Relaxed structures: Ba5Ag3

One point defect at a time was put into Ba5Ag3: Ag vacancy (site 1 of 3); Ba interstitial; He interstitial. The perfect cell has 32 atoms. Its lattice was held, and the atoms relaxed.

Ba5Ag3 (Fmmm), relaxed in r2SCAN:
{"group": "Fmmm", "cell": {"a": 12.474, "b": 12.474, "c": 17.019}, "sites": [["Ag", "8f", 0.25, 0.25, 0.25], ["Ag", "8g", 0.1151, 0, 0], ["Ag", "8h", 0, 0.115, 0.5], ["Ba", "8e", 0.25, 0.25, 0], ["Ba", "16m", 0, 0.1725, 0.1424], ["Ba", "16n", 0.1724, 0, 0.3574]]}

Ba5Ag3 (Fmmm), relaxed in r2SCAN+D4:
{"group": "Fmmm", "cell": {"a": 12.418, "b": 12.418, "c": 16.927}, "sites": [["Ag", "8f", 0.25, 0.25, 0.25], ["Ag", "8g", 0.1154, 0, 0], ["Ag", "8h", 0, 0.1154, 0.5], ["Ba", "8e", 0.25, 0.25, 0], ["Ba", "16m", 0, 0.1723, 0.1428], ["Ba", "16n", 0.1724, 0, 0.3573]]}

A neutral Ag vacancy (site 1 of 3) in Ba5Ag3 (Fmmm), 32-atom cell, relaxed in r2SCAN:
{"group": "C222", "cell": {"a": 12.474, "b": 17.019, "c": 12.474}, "sites": [["Ag", "2a", 0, 0, 0], ["Ag", "2b", 0, 0.5, 0], ["Ag", "2d", 0, 0, 0.5], ["Ag", "4k", 0.25, 0.25, 0.133], ["Ag", "4k", 0.25, 0.25, 0.3657], ["Ag", "8l", 0.1338, 0.2492, 0.749], ["Ba", "4g", 0, 0.2418, 0], ["Ba", "4h", 0, 0.2485, 0.5], ["Ba", "8l", 0.0778, 0.3893, 0.2418], ["Ba", "8l", 0.0803, 0.1058, 0.2516], ["Ba", "8l", 0.2449, 0.1091, 0.5788], ["Ba", "8l", 0.2461, 0.3925, 0.9209]]}

A neutral Ag vacancy (site 1 of 3) in Ba5Ag3 (Fmmm), 32-atom cell, relaxed in PBEsol:
{"group": "C222", "cell": {"a": 12.237, "b": 16.391, "c": 12.234}, "sites": [["Ag", "2a", 0, 0, 0], ["Ag", "2b", 0, 0.5, 0], ["Ag", "2d", 0, 0, 0.5], ["Ag", "4k", 0.25, 0.25, 0.1313], ["Ag", "4k", 0.25, 0.25, 0.3676], ["Ag", "8l", 0.1318, 0.2486, 0.749], ["Ba", "4g", 0, 0.2413, 0], ["Ba", "4h", 0, 0.2458, 0.5], ["Ba", "8l", 0.0784, 0.3889, 0.2425], ["Ba", "8l", 0.0819, 0.1051, 0.2509], ["Ba", "8l", 0.2456, 0.3926, 0.9201], ["Ba", "8l", 0.2468, 0.109, 0.58]]}

A neutral Ba interstitial in Ba5Ag3 (Fmmm), 32-atom cell, relaxed in r2SCAN:
33
Lattice="-4.4104 4.4104 -8.5095 -4.4104 4.4104 8.5095 8.8207 8.8207 0" pbc="T T T"
Ba 4.407 13.226 -8.38
Ba 0.001 8.815 -6.743
Ba -1.732 5.721 -5.893
Ba 1.726 11.915 -5.89
Ag 4.41 13.23 -4.018
Ag 0.001 8.829 -3.527
Ba -1.486 2.894 -2.271
Ba 1.268 6.018 -2.345
Ba -2.944 7.423 -2.28
Ba 2.949 10.223 -2.28
Ba -1.277 11.631 -2.338
Ba 1.489 14.746 -2.273
Ag 1.221 3.441 0.128
Ba -4.408 4.413 0.129
Ag -1.047 5.401 0.129
Ag 3.524 7.527 0.129
Ag -5.449 7.842 0.129
Ba 0.004 8.822 0.129
Ag 5.45 9.797 0.129
Ag -3.524 10.114 0.129
Ag 1.047 12.245 0.129
Ag -1.222 14.197 0.129
Ba -1.486 2.894 2.53
Ba -2.944 7.422 2.54
Ba 2.949 10.224 2.537
Ba 1.489 14.746 2.531
Ba 1.275 6.014 2.599
Ba -1.271 11.627 2.599
Ag 0.006 8.823 3.784
Ag -4.411 4.409 4.277
Ba 1.727 11.915 6.149
Ba -1.731 5.72 6.151
Ba -0.011 8.821 6.995

A neutral He interstitial in Ba5Ag3 (Fmmm), 32-atom cell, relaxed in r2SCAN:
{"group": "Amm2", "cell": {"a": 12.474, "b": 12.474, "c": 17.019}, "sites": [["Ag", "4c", 0.115, 0, 0.7495], ["Ag", "4c", 0.3849, 0, 0.2458], ["Ag", "4d", 0, 0.115, 0.2518], ["Ag", "4e", 0.5, 0.1154, 0.7527], ["Ag", "8f", 0.2516, 0.2487, 0], ["Ba", "4c", 0.17, 0, 0.1086], ["Ba", "4c", 0.1735, 0, 0.3941], ["Ba", "4c", 0.3203, 0, 0.8898], ["Ba", "4c", 0.3274, 0, 0.6096], ["Ba", "4d", 0, 0.1726, 0.8924], ["Ba", "4d", 0, 0.1731, 0.6078], ["Ba", "4e", 0.5, 0.1693, 0.3898], ["Ba", "4e", 0.5, 0.1808, 0.108], ["Ba", "8f", 0.2502, 0.248, 0.2501], ["He", "2b", 0.5, 0, 0.9997]]}

A neutral He interstitial in Ba5Ag3 (Fmmm), 32-atom cell, relaxed in PBEsol:
{"group": "Amm2", "cell": {"a": 12.234, "b": 12.237, "c": 16.391}, "sites": [["Ag", "4c", 0.1165, 0, 0.7486], ["Ag", "4c", 0.3828, 0, 0.2472], ["Ag", "4d", 0, 0.1169, 0.2513], ["Ag", "4e", 0.5, 0.1171, 0.7528], ["Ag", "8f", 0.2511, 0.2489, 0], ["Ba", "4c", 0.1696, 0, 0.108], ["Ba", "4c", 0.1721, 0, 0.3937], ["Ba", "4c", 0.3211, 0, 0.8895], ["Ba", "4c", 0.3283, 0, 0.6094], ["Ba", "4d", 0, 0.1713, 0.8922], ["Ba", "4d", 0, 0.1721, 0.6069], ["Ba", "4e", 0.5, 0.1695, 0.391], ["Ba", "4e", 0.5, 0.1792, 0.1095], ["Ba", "8f", 0.2493, 0.2482, 0.2501], ["He", "2b", 0.5, 0, 0.9995]]}

A neutral He interstitial in Ba5Ag3 (Fmmm), 32-atom cell, relaxed in r2SCAN+D4:
{"group": "Amm2", "cell": {"a": 12.418, "b": 12.418, "c": 16.927}, "sites": [["Ag", "4c", 0.1153, 0, 0.7495], ["Ag", "4c", 0.3845, 0, 0.2455], ["Ag", "4d", 0, 0.1154, 0.2518], ["Ag", "4e", 0.5, 0.1157, 0.7529], ["Ag", "8f", 0.2516, 0.2488, 0], ["Ba", "4c", 0.1698, 0, 0.1084], ["Ba", "4c", 0.1735, 0, 0.3944], ["Ba", "4c", 0.3203, 0, 0.8903], ["Ba", "4c", 0.3275, 0, 0.6093], ["Ba", "4d", 0, 0.1725, 0.8927], ["Ba", "4d", 0, 0.1731, 0.6075], ["Ba", "4e", 0.5, 0.1691, 0.39], ["Ba", "4e", 0.5, 0.1809, 0.1075], ["Ba", "8f", 0.2502, 0.248, 0.2501], ["He", "2b", 0.5, 0, 0]]}
